Relaxed structures from a DFT study of these cases:
- C on Si's site with added H near the interface of SiO2 on the polar faces of 4H-SiC
- C on Si's site near the interface of SiO2 on the polar faces of 4H-SiC

They can include metastable forms and reference structures, such as a clean host or a free molecule. Learned potentials proposed many of the starting structures, and made any amorphous part.

A periodic cell (C92H9O63Si119, charge +3), relaxed in r2SCAN:
283
Lattice="11.0972 0 0 -0.4268 11.089 0 -0.8096 0.6209 25.9901" pbc="T T T"
C 4.05 4.614 0.498
C 4.92 1.612 0.638
C 3.161 7.602 0.619
C 7.95 1.018 0.723
C 1.879 2.354 0.74
C 0.961 5.279 0.71
C 6.146 6.841 0.692
C 8.265 9.004 0.69
C 2.308 10.533 0.747
C 10.841 0.088 0.75
C 10.002 3.026 0.772
C 7.019 3.865 0.766
C 9.172 6.044 0.802
C 0.173 8.267 0.792
C 5.293 9.792 0.772
Si 2.744 5.832 1.143
Si 3.617 2.876 1.208
Si 7.022 10.298 1.244
Si 6.582 2.15 1.323
Si 0.598 3.551 1.345
Si 5.725 5.109 1.269
Si 7.84 7.3 1.327
Si 4.865 8.062 1.312
Si 1.887 8.793 1.321
Si 4.022 11.019 1.34
Si 1.45 0.633 1.353
Si 8.726 4.291 1.357
Si -0.236 6.564 1.406
Si 9.97 9.476 1.352
Si 9.624 1.339 1.47
C 2.738 5.818 3.123
C 1.459 0.639 3.248
C 6.583 2.126 3.228
C 3.61 2.872 3.153
C 0.617 3.575 3.239
C 8.723 4.331 3.249
C 5.716 5.089 3.189
C 7.86 7.297 3.23
C 4.863 8.049 3.212
C 1.89 8.777 3.229
C 7.02 10.287 3.183
C 4.022 11.009 3.233
C 9.591 1.36 3.321
C -0.234 6.546 3.278
C 9.987 9.494 3.252
Si 6.157 0.403 3.839
Si 3.174 1.152 3.833
Si 5.298 3.363 3.818
Si 2.335 4.097 3.793
Si 10.446 4.806 3.827
Si 7.422 5.574 3.821
Si 4.435 6.319 3.805
Si 1.485 7.044 3.822
Si 6.572 8.551 3.819
Si 3.591 9.282 3.849
Si 0.204 1.864 3.891
Si 8.288 2.602 3.852
Si 9.563 7.78 3.857
Si 0.605 9.999 3.859
Si 8.71 10.722 3.876
C 6.155 0.398 5.749
C 5.306 3.362 5.736
C 2.34 4.095 5.725
C 10.451 4.8 5.724
C 7.434 5.575 5.75
C 4.438 6.321 5.73
C 6.567 8.545 5.735
C 3.173 1.147 5.752
C 0.196 1.863 5.783
C 8.293 2.604 5.771
C 1.47 7.037 5.763
C 9.563 7.774 5.777
C 3.58 9.277 5.761
C 0.602 9.998 5.77
C 8.709 10.724 5.774
Si 8.735 4.34 6.233
Si -0.249 6.527 6.243
Si 0.655 3.58 6.35
Si 5.713 5.09 6.341
Si 1.477 0.633 6.384
Si 9.58 1.358 6.358
Si 6.571 2.118 6.352
Si 3.61 2.862 6.366
Si 2.753 5.808 6.369
Si 7.833 7.316 6.362
Si 4.858 8.049 6.366
Si 1.879 8.771 6.382
Si 9.996 9.504 6.383
Si 6.995 10.26 6.384
Si 4.02 11.001 6.375
C 9.575 1.353 8.246
C 6.606 2.144 8.249
C 8.9 4.439 8.247
C 5.727 5.119 8.245
C 7.724 7.425 8.24
C 1.473 0.625 8.288
C 3.626 2.861 8.28
C 0.69 3.56 8.259
C 2.741 5.817 8.284
C -0.371 6.364 8.296
C 4.826 8.061 8.273
C 1.836 8.727 8.289
C 9.975 9.484 8.285
C 6.983 10.293 8.288
C 4.015 11.001 8.285
C 9.679 5.53 8.426
H 8.413 6.744 8.74
Si 6.944 3.867 8.844
Si 7.864 0.906 8.91
Si 4.88 1.633 8.936
Si 1.949 2.336 8.927
Si 10.153 2.984 8.872
Si 4.028 4.577 8.928
Si 6.096 6.857 8.913
Si 3.154 7.547 8.936
Si 0.134 8.278 8.95
Si 8.244 9.071 8.923
Si 5.283 9.775 8.929
Si 2.31 10.482 8.923
Si -0.656 11.218 8.912
Si 1.119 5.222 8.976
C 10.067 3.028 10.72
C 6.965 3.815 10.682
C 7.875 0.901 10.823
C 1.915 2.388 10.832
C 4.037 4.598 10.83
C 6.155 6.831 10.807
C 3.182 7.557 10.841
C 0.17 8.256 10.816
C 8.287 9.03 10.817
C 5.298 9.777 10.836
C 2.317 10.503 10.81
C -0.664 11.238 10.805
C 4.87 1.634 10.868
C 1.056 5.322 10.856
Si 8.706 4.204 11.013
C 9.133 5.972 11.222
Si 1.476 0.658 11.428
Si 9.585 1.364 11.446
Si 6.588 2.12 11.432
Si 5.757 5.103 11.395
Si 9.998 9.522 11.43
Si 3.603 2.893 11.522
Si 0.628 3.595 11.483
Si 2.78 5.843 11.495
Si -0.22 6.555 11.517
Si 7.845 7.32 11.48
Si 4.889 8.066 11.5
Si 1.896 8.788 11.451
Si 7.002 10.263 11.463
Si 4.01 10.985 11.496
C 8.922 5.038 12.54
C 1.477 0.698 13.277
C 5.83 5.098 13.254
C 1.89 8.832 13.316
C 10.02 9.583 13.29
C 7.011 10.315 13.347
C 9.589 1.472 13.422
C 6.625 2.203 13.361
C 0.57 3.641 13.402
C 2.805 5.881 13.389
C -0.197 6.616 13.42
C 7.864 7.377 13.38
C 4.917 8.084 13.437
C 4.018 11.004 13.411
C 3.593 2.94 13.482
Si 7.619 5.542 13.729
Si 10.264 4.877 13.789
Si 8.309 2.718 13.931
Si 9.602 7.863 13.929
Si 0.625 10.071 13.92
Si 6.154 0.433 13.986
Si 3.165 1.166 13.994
Si 0.247 1.897 14.02
Si 5.355 3.45 13.98
Si 4.573 6.325 13.951
Si 1.488 7.132 13.99
Si 8.721 10.776 13.955
Si 2.256 4.226 14.077
Si 6.636 8.593 14.051
Si 3.558 9.245 14.074
C 8.704 4.329 14.855
H 1.375 7.224 15.432
O 9.518 8.004 15.547
O 6.056 0.501 15.586
O 2.955 1.043 15.614
O 5.591 3.653 15.591
O 4.836 6.168 15.56
O 0.662 10.242 15.555
O 8.739 10.575 15.58
O 0.44 1.692 15.664
O 1.954 4.519 15.671
O 6.966 8.662 15.671
O 3.328 8.966 15.675
H 8.646 4.253 15.945
Si 8.476 9.08 16.208
Si 1.532 0.565 16.266
Si 5.208 4.92 16.549
Si 2.404 5.139 17.129
O 2.49 6.753 17.129
Si 6.243 0.787 17.169
H 10.489 1.882 17.226
Si 3.093 8.266 17.155
O 7.494 1.808 17.275
O 3.88 4.53 17.367
O 6.284 5.301 17.672
O 4.916 1.506 17.758
O 4.567 8.213 17.785
O 8.77 9.042 17.762
O 1.648 0.436 17.854
O 6.1 10.437 17.859
O 10.029 1.545 18.003
O 2.087 9.127 18.077
O 1.506 4.579 18.341
Si 8.614 2.193 18.394
O 8.736 3.821 18.45
Si 5.598 9.099 18.648
O 8.969 6.525 18.672
Si 8.406 8.02 18.971
O 6.793 8.09 19.044
Si 1.475 10.338 18.974
Si 4.573 2.243 19.174
O 3.009 2.619 19.286
Si 5.91 5.067 19.284
O 5.503 3.515 19.433
Si 8.736 5.11 19.45
Si 1.891 3.706 19.677
H 4.857 5.968 19.741
O 0.059 10.025 19.665
O 8.125 1.506 19.773
O 4.861 9.585 19.979
O 7.272 5.256 20.13
O 0.543 2.986 20.211
O 2.508 10.686 20.186
O 4.98 1.179 20.306
O 9.051 8.594 20.317
O 9.843 4.881 20.592
Si 4.061 10.783 20.686
Si 10.086 9.718 20.84
O 2.434 4.674 20.885
Si 8.653 1.199 21.273
Si -0.511 3.615 21.287
O 9.24 11.021 21.294
O 9.505 2.51 21.721
O 1.045 6.729 21.75
O -0.239 9.061 22.105
O 7.347 0.946 22.216
Si 1.64 5.276 22.172
O 4.517 10.671 22.235
O 0.399 4.246 22.495
Si 0.177 7.654 22.755
Si 5.625 11.524 23.069
O 9.951 6.799 23.194
O 2.52 5.536 23.51
O 5.226 1.568 23.845
O 8.816 4.451 24.096
O 1.113 7.91 24.064
O 4.071 3.686 24.213
O 9.757 2.013 24.305
O 5.083 5.961 24.316
O 3.925 8.151 24.263
O 6.671 8.224 24.272
O 2.394 10.096 24.329
O 8.707 10.347 24.326
O 6.158 10.643 24.308
O -0.007 11.212 24.326
O 2.609 1.563 24.361
Si 9.582 5.867 24.45
Si 3.666 5.168 24.587
Si 4.06 2.189 24.733
Si 2.431 8.539 24.749
Si 5.314 7.491 24.802
Si 7.309 9.65 24.816
Si 1.494 11.294 24.883
Si 9.624 11.604 24.863
Si 8.787 3.103 25.022
O 7.438 2.119 25.321
O -0.105 5.636 25.276
O 8.55 6.757 25.35
H 0.994 2.98 25.634
H 6.236 4.475 25.66
H -0.653 8.842 25.686
H 4.45 10.422 25.669

A periodic cell (C92H9O63Si119, charge -1), relaxed in r2SCAN:
283
Lattice="11.0972 0 0 -0.4268 11.089 0 -0.8096 0.6209 25.9901" pbc="T T T"
C 4.047 4.65 0.509
C 3.152 7.639 0.626
C 7.945 1.058 0.737
C 4.922 1.647 0.65
C 0.956 5.315 0.731
C 6.141 6.879 0.7
C 8.26 9.044 0.702
C 10.834 0.127 0.766
C 1.872 2.396 0.76
C 9.998 3.068 0.786
C 7.018 3.907 0.781
C 9.167 6.083 0.815
C 0.166 8.303 0.803
C 5.287 9.831 0.779
C 2.302 10.573 0.76
Si 3.612 2.911 1.24
Si 2.737 5.868 1.179
Si 5.724 5.146 1.304
Si 4.858 8.1 1.335
Si 7.016 10.34 1.272
Si 1.444 0.675 1.384
Si 6.585 2.193 1.359
Si 0.591 3.593 1.39
Si 8.722 4.335 1.398
Si -0.242 6.6 1.441
Si 7.837 7.338 1.356
Si 1.877 8.829 1.35
Si 9.966 9.514 1.384
Si 4.019 11.056 1.367
Si 9.615 1.383 1.502
C 2.732 5.859 3.13
C 6.585 2.173 3.244
C 3.608 2.913 3.162
C 5.714 5.13 3.199
C 7.855 7.339 3.232
C 4.855 8.088 3.211
C 1.884 8.814 3.237
C 7.017 10.335 3.186
C 4.019 11.051 3.241
C 1.453 0.681 3.259
C 9.584 1.408 3.334
C 0.604 3.623 3.263
C 8.722 4.377 3.266
C -0.242 6.587 3.291
C 9.981 9.536 3.261
Si 2.328 4.14 3.828
Si 4.43 6.357 3.832
Si 6.566 8.595 3.831
Si 6.155 0.452 3.867
Si 3.169 1.193 3.861
Si 0.195 1.908 3.926
Si 8.29 2.661 3.915
Si 5.297 3.406 3.851
Si 10.431 4.86 3.905
Si 7.426 5.615 3.868
Si 1.471 7.081 3.874
Si 9.561 7.818 3.9
Si 3.584 9.322 3.87
Si 0.6 10.038 3.887
Si 8.709 10.769 3.905
C 5.305 3.402 5.745
C 2.337 4.135 5.73
C 4.434 6.36 5.73
C 6.552 8.603 5.715
C 6.154 0.449 5.755
C 3.17 1.187 5.758
C 0.191 1.903 5.791
C 8.298 2.671 5.802
C 10.439 4.857 5.773
C 7.434 5.625 5.754
C 1.457 7.074 5.776
C 9.554 7.817 5.775
C 3.576 9.32 5.76
C 0.601 10.038 5.775
C 8.707 10.775 5.781
Si 1.469 0.675 6.408
Si 9.574 1.415 6.409
Si 6.586 2.172 6.391
Si 3.607 2.906 6.391
Si 0.641 3.63 6.389
Si 8.738 4.415 6.433
Si 5.723 5.133 6.37
Si 2.744 5.849 6.404
Si -0.268 6.574 6.428
Si 7.82 7.371 6.354
Si 4.855 8.088 6.371
Si 1.875 8.799 6.402
Si 9.989 9.539 6.407
Si 6.993 10.307 6.395
Si 4.021 11.042 6.392
C 0.683 3.593 8.246
C 5.727 5.135 8.247
C 7.718 7.47 8.193
C 1.479 0.66 8.294
C 9.592 1.401 8.272
C 6.611 2.183 8.268
C 3.627 2.888 8.287
C 8.855 4.457 8.321
C 2.749 5.826 8.291
C -0.303 6.486 8.309
C 4.831 8.091 8.261
C 1.855 8.771 8.287
C 9.989 9.538 8.284
C 6.987 10.333 8.281
C 4.022 11.036 8.286
H 8.476 6.742 8.521
Si 7.052 3.934 8.846
Si 7.885 0.954 8.914
Si 4.902 1.672 8.939
Si 1.927 2.388 8.921
Si 10.081 3.144 8.872
Si 4.038 4.616 8.918
Si 0.997 5.308 8.934
Si 6.109 6.867 8.871
Si 3.151 7.553 8.914
Si 0.128 8.245 8.906
Si 8.262 9.098 8.884
Si 5.293 9.8 8.913
Si 2.314 10.506 8.916
Si -0.668 11.262 8.91
C 9.707 5.605 9.053
C 9.277 5.999 10.497
C 10.082 3.055 10.73
C 7.005 3.849 10.696
C 7.888 0.921 10.827
C 1.927 2.39 10.834
C 4.058 4.598 10.829
C 1.09 5.313 10.835
C 6.165 6.823 10.762
C 3.193 7.556 10.822
C 0.188 8.268 10.796
C 8.303 9.05 10.772
C 5.313 9.779 10.819
C 2.332 10.508 10.806
C -0.654 11.253 10.804
C 4.894 1.643 10.868
Si 8.773 4.32 11.092
Si 7.928 7.261 11.259
Si 1.482 0.661 11.412
Si 6.62 2.163 11.446
Si 5.789 5.089 11.383
Si -0.231 6.512 11.385
Si 4.908 8.05 11.449
Si 1.894 8.78 11.415
Si 10.019 9.524 11.389
Si 7.028 10.272 11.427
Si 9.604 1.404 11.454
Si 3.616 2.892 11.498
Si 0.623 3.603 11.463
Si 2.782 5.827 11.457
Si 4.028 10.989 11.472
C 8.759 4.33 12.82
C 7.935 7.247 13.207
C 1.488 0.663 13.275
C 5.83 5.074 13.272
C -0.269 6.512 13.292
C 1.888 8.781 13.296
C 10.026 9.545 13.264
C 7.032 10.267 13.318
C 9.594 1.437 13.442
C 6.632 2.167 13.386
C 0.582 3.608 13.426
C 2.8 5.845 13.372
C 4.932 8.041 13.395
C 4.03 10.968 13.399
C 3.598 2.908 13.469
Si 7.655 5.433 13.776
Si 9.61 7.793 13.819
Si 8.369 2.872 13.879
Si 10.211 4.779 13.854
Si 4.568 6.288 13.923
Si 1.432 7.055 13.895
Si 6.687 8.5 13.913
Si 0.627 10.028 13.887
Si 8.739 10.761 13.927
Si 6.182 0.414 13.956
Si 3.176 1.134 13.963
Si 0.235 1.859 14.001
Si 5.363 3.404 13.962
Si 2.263 4.18 14.048
Si 3.571 9.202 14.025
C 8.73 4.403 15.145
H 1.261 7.129 15.342
O 9.546 7.913 15.457
O 0.681 10.194 15.541
O 6.067 0.415 15.579
O 2.971 1.012 15.6
O 5.521 3.615 15.601
O 4.802 6.158 15.56
O 7.005 8.515 15.556
O 8.735 10.492 15.563
O 0.436 1.642 15.669
O 2.015 4.459 15.674
O 3.343 8.931 15.652
Si 8.493 8.971 16.104
Si 1.544 0.53 16.221
H 8.706 4.448 16.231
Si 5.2 4.908 16.52
Si 6.225 0.732 17.136
H 10.402 1.709 17.095
Si 2.416 5.12 17.102
O 2.451 6.737 17.103
Si 3.088 8.233 17.105
O 7.449 1.771 17.313
O 3.9 4.565 17.425
O 4.888 1.438 17.744
O 6.292 5.273 17.655
O 8.753 8.925 17.677
O 4.547 8.165 17.793
O 1.24 11.495 17.827
O 6.085 10.392 17.865
O 10.015 1.505 17.961
O 2.099 9.091 18.066
O 1.517 4.574 18.337
Si 8.606 2.137 18.379
O 8.732 3.758 18.515
Si 5.585 9.053 18.636
O 8.959 6.463 18.694
Si 8.397 7.97 18.923
Si 1.49 10.315 18.934
O 6.786 8.051 19.047
Si 4.567 2.202 19.141
Si 5.893 5.025 19.246
O 3.007 2.595 19.291
O 5.506 3.467 19.408
Si 8.709 5.06 19.479
O 0.073 10.016 19.645
Si 1.894 3.697 19.66
H 4.842 5.917 19.726
O 8.149 1.447 19.775
O 4.867 9.541 19.987
O 7.236 5.217 20.134
O 0.539 2.987 20.199
O 2.516 10.654 20.166
O 4.98 1.15 20.289
O 9.06 8.577 20.253
O 9.808 4.855 20.64
Si 4.068 10.753 20.671
Si 10.092 9.687 20.804
O 2.436 4.648 20.888
Si 8.662 1.159 21.274
Si -0.51 3.59 21.293
O 9.24 10.973 21.297
O 9.529 2.461 21.722
O 1.042 6.694 21.755
O -0.234 9.025 22.067
O 7.344 0.934 22.21
Si 1.647 5.246 22.182
O 4.521 10.663 22.225
O 0.409 4.21 22.498
Si 0.187 7.638 22.757
Si 5.614 11.533 23.07
O 9.954 6.803 23.201
O 2.522 5.514 23.515
O 5.2 1.582 23.817
O 1.136 7.922 24.043
O 8.82 4.475 24.099
O 4.109 3.715 24.233
O 9.745 2.048 24.321
O 5.065 6.009 24.311
O 3.921 8.2 24.27
O 6.66 8.267 24.279
O 2.362 10.128 24.331
O 8.696 10.393 24.334
O 6.151 10.674 24.314
O -0.015 11.263 24.334
O 2.614 1.597 24.372
Si 9.575 5.892 24.477
Si 3.67 5.189 24.62
Si 4.068 2.217 24.758
Si 5.305 7.531 24.827
Si 2.425 8.575 24.772
Si 7.304 9.687 24.844
Si 1.484 11.335 24.911
Si 9.617 11.644 24.896
Si 8.781 3.14 25.053
O 7.423 2.165 25.326
O -0.107 5.684 25.287
O 8.531 6.78 25.353
H 0.98 3.029 25.655
H 6.241 4.514 25.677
H -0.664 8.878 25.698
H 4.443 10.463 25.677

A periodic cell (C92H9O63Si119, charge +1), relaxed in HSE06:
283
Lattice="11.0972 0 0 -0.4268 11.089 0 -0.8096 0.6209 25.9901" pbc="T T T"
C 4.05 4.616 0.524
C 7.956 1.024 0.744
C 4.921 1.612 0.66
C 0.962 5.28 0.74
C 6.148 6.842 0.722
C 3.162 7.604 0.651
C 8.266 9.01 0.714
C 10.846 0.091 0.777
C 1.877 2.361 0.778
C 10.006 3.03 0.806
C 7.022 3.869 0.795
C 9.177 6.046 0.821
C 0.177 8.267 0.823
C 5.298 9.794 0.8
C 2.309 10.537 0.779
Si 3.618 2.878 1.244
Si 2.742 5.833 1.189
Si 5.727 5.109 1.307
Si 7.027 10.301 1.283
Si 1.452 0.64 1.391
Si 6.584 2.151 1.353
Si 0.597 3.559 1.399
Si 8.729 4.297 1.401
Si -0.234 6.562 1.449
Si 7.846 7.3 1.357
Si 4.871 8.064 1.351
Si 1.888 8.795 1.363
Si 9.975 9.479 1.382
Si 4.025 11.02 1.371
Si 9.629 1.34 1.502
C 2.736 5.825 3.15
C 6.578 2.121 3.238
C 3.611 2.878 3.174
C 5.719 5.091 3.213
C 7.872 7.294 3.245
C 4.876 8.049 3.242
C 7.027 10.28 3.209
C 1.462 0.648 3.273
C 9.598 1.359 3.334
C 0.608 3.591 3.28
C 8.724 4.33 3.279
C -0.234 6.548 3.305
C 1.897 8.778 3.258
C 9.996 9.5 3.267
C 4.024 11.009 3.253
Si 5.301 3.364 3.845
Si 2.332 4.106 3.83
Si 4.435 6.319 3.837
Si 6.161 0.398 3.861
Si 3.179 1.158 3.86
Si 0.202 1.875 3.923
Si 8.284 2.592 3.87
Si 10.432 4.825 3.901
Si 7.43 5.574 3.862
Si 1.475 7.047 3.877
Si 9.575 7.785 3.885
Si 6.595 8.537 3.857
Si 3.601 9.281 3.877
Si 0.614 10.008 3.885
Si 8.72 10.725 3.897
C 8.275 2.568 5.737
C 5.307 3.359 5.748
C 2.331 4.109 5.742
C 4.435 6.321 5.744
C 6.159 0.374 5.753
C 3.182 1.155 5.764
C 0.191 1.883 5.8
C 10.416 4.832 5.792
C 7.442 5.571 5.768
C 1.447 7.048 5.798
C 9.583 7.806 5.767
C 6.61 8.515 5.782
C 3.605 9.271 5.775
C 0.622 10.018 5.782
C 8.719 10.726 5.777
Si 8.699 4.28 6.325
Si 1.48 0.661 6.401
Si 9.57 1.363 6.37
Si 6.568 2.096 6.362
Si 3.605 2.878 6.385
Si 0.628 3.618 6.379
Si 5.718 5.094 6.36
Si 2.738 5.826 6.395
Si -0.287 6.568 6.405
Si 7.917 7.285 6.396
Si 4.889 8.036 6.383
Si 1.899 8.779 6.393
Si 10.014 9.527 6.393
Si 7.015 10.247 6.392
Si 4.027 10.999 6.389
C 9.573 1.343 8.242
C 6.543 2.067 8.246
C 8.652 4.105 8.164
C 5.723 5.108 8.243
C 1.484 0.68 8.292
C 3.608 2.888 8.284
C 0.619 3.639 8.257
C 2.7 5.848 8.293
C 8.074 7.251 8.345
C 4.932 8.033 8.279
C 1.91 8.781 8.284
C 10.029 9.555 8.282
C 7.015 10.249 8.284
C 4.026 10.994 8.286
C -0.44 6.61 8.354
H 8.881 5.117 8.458
Si 10.035 3.038 8.824
Si 6.934 3.787 8.809
Si 7.868 0.9 8.909
Si 4.858 1.629 8.937
Si 1.906 2.416 8.925
Si 4.009 4.615 8.921
Si 6.224 6.802 8.927
Si 3.202 7.555 8.928
Si 0.204 8.363 8.934
Si 8.336 9.1 8.933
Si 5.309 9.769 8.929
Si 2.328 10.526 8.921
Si -0.651 11.275 8.903
Si 0.981 5.354 8.952
C 9.295 6.644 9.01
C 9.198 6.271 10.455
C 10.054 3.12 10.677
C 6.981 3.874 10.651
C 7.877 0.948 10.812
C 1.908 2.434 10.825
C 4.036 4.628 10.82
C 1.052 5.362 10.834
C 6.169 6.849 10.797
C 3.196 7.586 10.826
C 0.211 8.344 10.799
C 8.301 9.098 10.802
C 5.312 9.802 10.827
C 2.333 10.55 10.804
C -0.663 11.306 10.79
C 4.879 1.67 10.86
Si 8.74 4.411 10.974
Si 1.477 0.702 11.409
Si 9.585 1.455 11.44
Si 6.606 2.19 11.433
Si 5.769 5.108 11.383
Si -0.228 6.607 11.377
Si 7.873 7.356 11.366
Si 1.915 8.833 11.43
Si 10.022 9.587 11.409
Si 7.015 10.319 11.444
Si 3.601 2.921 11.502
Si 0.602 3.638 11.455
Si 2.771 5.863 11.462
Si 4.901 8.084 11.473
Si 4.027 11.023 11.485
C 8.761 4.452 12.71
C 7.916 7.312 13.247
C 1.48 0.712 13.26
C 5.823 5.113 13.252
C -0.287 6.578 13.261
C 1.887 8.83 13.295
C 10.022 9.604 13.264
C 7.022 10.32 13.323
C 9.584 1.499 13.403
C 6.63 2.222 13.351
C 0.563 3.659 13.394
C 2.788 5.888 13.357
C 4.925 8.085 13.403
C 4.026 11.013 13.403
C 3.587 2.952 13.458
Si 7.642 5.485 13.742
Si 8.365 2.948 13.783
Si 10.2 4.84 13.794
Si 9.602 7.859 13.831
Si 4.562 6.328 13.921
Si 1.425 7.105 13.884
Si 6.67 8.565 13.947
Si 0.626 10.083 13.887
Si 8.728 10.819 13.927
Si 6.177 0.474 13.962
Si 3.164 1.179 13.966
Si 0.226 1.907 13.988
Si 5.357 3.449 13.953
Si 2.247 4.226 14.042
Si 3.564 9.248 14.043
C 8.721 4.444 15.044
H 1.227 7.156 15.328
O 4.81 6.186 15.54
O 9.547 7.972 15.456
O 0.671 10.246 15.525
O 6.07 0.498 15.571
O 2.947 1.059 15.59
O 0.424 1.686 15.642
O 5.532 3.66 15.576
O 1.977 4.509 15.649
O 7.008 8.58 15.567
O 3.327 8.963 15.65
O 8.738 10.543 15.55
H 8.696 4.449 16.13
Si 8.498 9.03 16.118
Si 1.525 0.574 16.223
Si 5.19 4.937 16.515
Si 6.219 0.779 17.145
H 10.395 1.803 17.104
Si 2.394 5.158 17.089
O 2.438 6.773 17.062
Si 3.07 8.269 17.114
O 7.452 1.798 17.329
O 3.875 4.589 17.378
O 6.269 5.299 17.649
O 4.885 1.488 17.741
O 8.76 8.963 17.68
O 1.642 0.426 17.819
O 4.525 8.207 17.793
O 6.059 10.422 17.834
O 10.013 1.561 17.955
O 2.068 9.119 18.054
O 1.509 4.615 18.324
Si 8.605 2.178 18.395
O 8.715 3.8 18.501
Si 5.574 9.093 18.629
O 8.948 6.499 18.702
Si 8.39 8.006 18.927
Si 1.472 10.339 18.939
O 6.779 8.095 19.02
Si 4.547 2.241 19.141
Si 5.876 5.062 19.247
O 2.986 2.63 19.266
O 5.474 3.511 19.407
Si 8.695 5.093 19.481
Si 1.883 3.733 19.649
H 4.826 5.963 19.713
O 0.069 10.035 19.665
O 8.17 1.48 19.788
O 4.87 9.587 19.978
O 7.22 5.251 20.126
O 0.526 3.029 20.181
O 2.514 10.678 20.15
O 4.956 1.188 20.284
O 9.042 8.616 20.255
O 9.783 4.867 20.644
Si 4.06 10.788 20.664
Si 10.088 9.702 20.821
O 2.435 4.675 20.875
Si 8.674 1.179 21.287
Si -0.515 3.613 21.289
O 9.247 10.992 21.317
O 9.543 2.475 21.738
O 1.054 6.708 21.772
O -0.253 9.013 22.078
O 7.353 0.947 22.218
Si 1.655 5.255 22.178
O 4.519 10.694 22.215
O 0.414 4.226 22.486
Si 0.186 7.636 22.771
Si 5.626 11.529 23.068
O 9.97 6.782 23.231
O 2.531 5.502 23.517
O 5.224 1.562 23.857
O 8.832 4.446 24.134
O 1.13 7.917 24.064
O 4.091 3.684 24.247
O 9.756 2.013 24.34
O 5.073 5.97 24.341
O 3.924 8.158 24.297
O 6.666 8.228 24.311
O 6.161 10.637 24.295
O 2.617 1.561 24.388
O 2.387 10.1 24.365
O 8.705 10.356 24.362
O -0.005 11.222 24.356
Si 9.591 5.862 24.494
Si 3.669 5.162 24.62
Si 4.067 2.186 24.763
Si 5.309 7.494 24.842
Si 2.431 8.544 24.786
Si 7.305 9.658 24.846
Si 1.493 11.3 24.923
Si 9.627 11.608 24.903
Si 8.794 3.103 25.067
O -0.101 5.65 25.32
O 7.447 2.119 25.36
O 8.552 6.745 25.382
H 0.984 2.992 25.674
H 6.243 4.484 25.691
H -0.644 8.84 25.719
H 4.46 10.422 25.697
